Relaxed crystal structures

RaSi4O9 (P321), relaxed in HSE06:
{"group": "P321", "cell": {"a": 11.375, "c": 4.5}, "sites": [["Ra", "3e", 0.3352, 0, 0], ["Si", "1a", 0, 0, 0], ["Si", "2d", "1/3", "2/3", 0.0906], ["Si", "3f", 0.8191, 0, 0.5], ["Si", "6g", 0.148, 0.6662, 0.5814], ["O", "3f", 0.5319, 0, 0.5], ["O", "6g", 0.0728, 0.1475, 0.2337], ["O", "6g", 0.1127, 0.7873, 0.6592], ["O", "6g", 0.1877, 0.6059, 0.8628], ["O", "6g", 0.2612, 0.5196, 0.319]]}

SrSi4O9 (P-6c2), relaxed in HSE06:
{"group": "P-6c2", "cell": {"a": 6.399, "c": 9.405}, "sites": [["Sr", "2e", "2/3", "1/3", 0], ["Si", "2c", "1/3", "2/3", 0], ["Si", "6k", 0.0834, 0.3016, 0.25], ["O", "6k", 0.2671, 0.194, 0.25], ["O", "12l", 0.098, 0.4432, 0.1063]]}

BeSi4O9 (Cccm), relaxed in HSE06:
{"group": "Cccm", "cell": {"a": 9.083, "b": 15.782, "c": 9.172}, "sites": [["Be", "8k", 0.25, 0.25, 0.248], ["Si", "8h", 0, 0.335, 0.25], ["Si", "8l", 0.3351, 0.0665, 0], ["Si", "8l", 0.0675, 0.1899, 0], ["Si", "8l", 0.731, 0.1324, 0], ["O", "8l", 0.1741, 0.1103, 0], ["O", "8l", 0.9028, 0.1542, 0], ["O", "8l", 0.7004, 0.0339, 0], ["O", "16m", 0.4245, 0.0936, 0.1408], ["O", "16m", 0.0988, 0.245, 0.1487], ["O", "16m", 0.6662, 0.18, 0.1459]]}

RaGe4O9 (P-6c2), relaxed in HSE06:
{"group": "P-6c2", "cell": {"a": 6.851, "c": 9.947}, "sites": [["Ra", "2e", "2/3", "1/3", 0], ["Ge", "2c", "1/3", "2/3", 0], ["Ge", "6k", 0.0941, 0.3047, 0.25], ["O", "6k", 0.2747, 0.1922, 0.25], ["O", "12l", 0.0985, 0.4461, 0.1052]]}
